Relaxed structures: Al0.375Ga0.625As0.4375Sb0.5625/In0.5Ga0.5As0.9375Sb0.0625 on InP(001)

Each layer is strained to the substrate's lattice, and an alloy is one quasirandom cell.

A superlattice of the two layers (Al9As32Ga25In14Sb16), relaxed in r2SCAN:
96
Lattice="8.3226 0 0 0 8.3226 0 0 0 35.5796" pbc="T T T"
Al 0.013 8.305 0.623
Ga 4.219 4.161 0.847
Ga 8.282 4.179 0.762
Ga 4.146 8.32 0.783
As 6.282 4.155 2.205
Sb 2.031 0.009 2.3
Sb 2.055 4.157 2.327
Sb 6.287 8.306 2.253
Al 6.351 2.2 3.71
Al 6.264 6.098 3.685
Ga 1.966 2.077 3.887
Ga 2.073 6.251 3.853
Sb 4.2 2.105 5.243
As 8.261 2.126 5.282
Sb 4.212 6.201 5.325
Sb 8.28 6.214 5.351
Al 8.199 0.137 6.73
Al 4.295 0.03 6.818
Al 8.313 4.039 6.838
Ga 4.158 4.111 6.89
Sb 2.065 0.043 8.219
As 6.269 0.062 8.241
As 2.066 4.088 8.218
As 6.247 4.11 8.217
Ga 6.254 6.234 9.498
Ga 2.065 6.117 9.586
Ga 6.24 2.102 9.676
Ga 2.086 2.176 9.762
As 4.193 2.123 11.081
As 8.293 2.124 11.08
Sb 4.19 6.213 11.093
Sb 8.289 6.21 11.102
Ga 4.163 0.127 12.491
Al 8.311 0.127 12.49
Ga 4.274 4.044 12.602
Ga 8.214 4.057 12.586
Sb 2.073 4.098 14.038
Sb 2.085 0.071 14.062
Sb 6.228 0.056 14.074
As 6.256 4.066 14.071
Al 6.218 6.11 15.421
Ga 2.116 6.233 15.51
Ga 2.002 2.101 15.703
Al 6.318 2.176 15.656
Sb 8.31 6.235 16.97
As 8.316 2.103 17.086
Sb 4.184 6.155 17.079
Sb 4.15 2.168 17.18
In 0.006 0.047 18.705
In 0.027 4.132 18.73
Ga 4.125 4.195 18.791
In 4.16 8.29 18.815
As 6.148 4.167 20.158
As 6.277 0.011 20.301
As 2.165 4.247 20.257
As 2.049 8.228 20.345
Ga 2.092 6.208 21.75
In 2.098 2.105 21.771
In 6.212 2.135 21.784
In 6.227 6.203 21.782
As 0.111 6.135 23.195
As 8.321 2.188 23.308
As 4.046 6.243 23.258
As 4.151 2.077 23.36
Ga 4.121 4.175 24.643
Ga 0.04 4.198 24.687
In 0.032 8.288 24.699
Ga 4.117 8.308 24.656
As 6.218 4.245 25.959
As 2.106 4.149 26.07
As 6.107 8.235 26.065
As 2.207 0.021 26.176
Ga 2.2 6.211 27.427
Ga 6.101 6.203 27.414
Ga 2.13 2.122 27.518
In 6.209 2.113 27.515
Sb 8.312 6.252 28.787
As 0.119 2.078 28.912
As 4.15 6.135 28.906
As 4.055 2.188 29.028
Ga 4.12 4.2 30.432
In 4.116 8.285 30.424
In 0.069 0.041 30.528
In 0.04 4.126 30.505
As 6.122 4.158 31.847
As 6.223 0.014 31.942
As 2.201 4.269 31.982
As 2.126 8.214 32.12
In 6.211 6.219 33.445
In 2.133 2.126 33.485
In 6.188 2.113 33.454
Ga 2.129 6.191 33.521
As 0.079 6.198 34.899
As 8.311 2.122 34.973
As 4.098 6.221 35.014
As 4.174 2.1 35.086
